Relaxed structures from a DFT study of perovskite SrTiO3 with 1 Zn for Ti and 1 O vacancy in 8 formula units; lowest arrangement found, stress-free

They can include metastable forms, forms that only their symmetry keeps from distorting, and reference structures, such as a clean host or a free molecule. Many lattices were held, and may come from another functional. Learned potentials proposed many of the starting structures, and made any amorphous part.

A crystal, started in the perovskite structure (23 O, 8 Sr, 7 Ti and 1 Zn atoms), relaxed in PBEsol with the lattice free:
39
Lattice="7.8188 0 0.001 0 7.762 0.0033 0.001 0.0033 7.7857" pbc="T T T"
O 5.887 2.158 0.016
Sr 3.946 3.958 0.011
Sr 7.814 3.959 0.013
O 5.883 5.653 0.024
O 1.973 6.109 0.049
Sr 3.965 7.745 0.029
Sr 7.794 7.747 0.028
O 5.88 0.022 1.806
O 1.971 3.875 1.793
Ti 1.962 1.916 1.933
O 3.933 1.982 1.949
Ti 5.871 1.991 1.916
O 0.005 5.828 1.941
Ti 1.971 5.848 1.929
O 3.945 5.814 1.941
Ti 5.88 5.839 1.939
O 0.024 1.967 1.951
O 1.986 0.04 2.106
O 5.894 3.898 2.156
O 1.974 5.795 3.849
Sr 3.966 7.75 3.833
Sr 7.797 7.75 3.832
O 5.884 1.783 3.911
O 1.978 1.974 3.946
Sr 0.023 3.964 3.878
Sr 3.921 3.964 3.876
O 5.882 6.006 3.885
O 5.88 3.88 5.687
O 0.07 1.802 5.838
O 3.88 1.798 5.842
Ti 5.881 1.904 5.809
Zn 1.973 5.821 5.849
Ti 5.882 5.85 5.827
O 3.975 5.977 5.831
O 7.79 5.971 5.831
Ti 1.973 2.116 5.869
O 5.885 0.047 6.059
O 1.976 3.851 6.052
O 1.975 1.656 7.748

A crystal, started in the perovskite structure (23 O, 8 Sr, 7 Ti and 1 Zn atoms), relaxed in r2SCAN+rVV10 with the lattice free:
39
Lattice="7.8195 -0.0002 0.0006 -0.0002 7.7785 0.0019 0.0006 0.0019 7.8059" pbc="T T T"
O 5.882 2.103 0.015
Sr 0.003 3.969 0.007
Sr 3.942 3.969 0.008
O 5.884 5.719 0.025
O 1.972 6.059 0.047
Sr 3.968 7.762 0.035
Sr 7.795 7.762 0.035
O 5.877 0.021 1.859
Ti 1.971 1.918 1.943
Ti 5.881 1.994 1.928
O 1.967 3.884 1.864
O 3.944 5.827 1.95
Ti 1.972 5.862 1.942
Ti 5.882 5.851 1.948
O 1.982 0.041 2.044
O 0.02 1.971 1.956
O 3.928 1.986 1.959
O 0.003 5.841 1.951
O 5.891 3.906 2.098
Sr 3.965 7.766 3.85
O 5.884 1.849 3.921
Sr 0.019 3.973 3.893
Sr 3.928 3.973 3.892
O 1.974 5.882 3.86
O 5.882 5.957 3.896
Sr 7.8 7.766 3.851
O 1.972 1.9 3.957
Ti 5.883 1.913 5.831
O 5.878 3.885 5.755
Ti 5.882 5.865 5.848
O 0.067 1.809 5.86
O 3.88 1.799 5.857
Ti 1.974 2.117 5.873
Zn 1.974 5.837 5.86
O 3.974 5.982 5.854
O 7.792 5.973 5.852
O 5.888 0.044 6.008
O 1.98 3.857 5.976
O 1.975 1.719 7.766

A crystal, started in the perovskite structure (Sr8Ti7ZnO23), relaxed in LDA with the lattice free:
{"group": "Pm", "cell": {"a": 7.685, "b": 7.752, "c": 7.704, "beta": 90.06}, "sites": [["O", "1a", 0.0046, 0, 0.7277], ["O", "1a", 0.2107, 0, 0.0053], ["O", "1a", 0.2561, 0, 0.4942], ["O", "1a", 0.4963, 0, 0.2208], ["O", "1a", 0.4991, 0, 0.772], ["O", "1a", 0.7443, 0, 0.5054], ["O", "1a", 0.7888, 0, 0.995], ["O", "1b", 0.0028, 0.5, 0.7713], ["O", "1b", 0.0052, 0.5, 0.2194], ["O", "1b", 0.2264, 0.5, 0.499], ["O", "1b", 0.2809, 0.5, 0.9995], ["O", "1b", 0.4994, 0.5, 0.2735], ["O", "1b", 0.5022, 0.5, 0.7208], ["O", "1b", 0.7254, 0.5, 0.998], ["O", "1b", 0.7765, 0.5, 0.5017], ["O", "2c", 0.2313, 0.2439, 0.2511], ["O", "2c", 0.2544, 0.2499, 0.7508], ["O", "2c", 0.7495, 0.2518, 0.7513], ["O", "2c", 0.7694, 0.2554, 0.2521], ["Sr", "2c", 0.5099, 0.2525, 0.9983], ["Sr", "2c", 0.5106, 0.2488, 0.5014], ["Sr", "2c", 0.998, 0.2549, 0.9967], ["Sr", "2c", 0.9982, 0.2546, 0.5077], ["Ti", "1a", 0.2476, 0, 0.7516], ["Ti", "1a", 0.2719, 0, 0.2459], ["Ti", "1a", 0.7538, 0, 0.7527], ["Ti", "1b", 0.2458, 0.5, 0.2521], ["Ti", "1b", 0.256, 0.5, 0.7519], ["Ti", "1b", 0.752, 0.5, 0.7506], ["Ti", "1b", 0.7538, 0.5, 0.2511], ["Zn", "1a", 0.7496, 0, 0.2489]]}
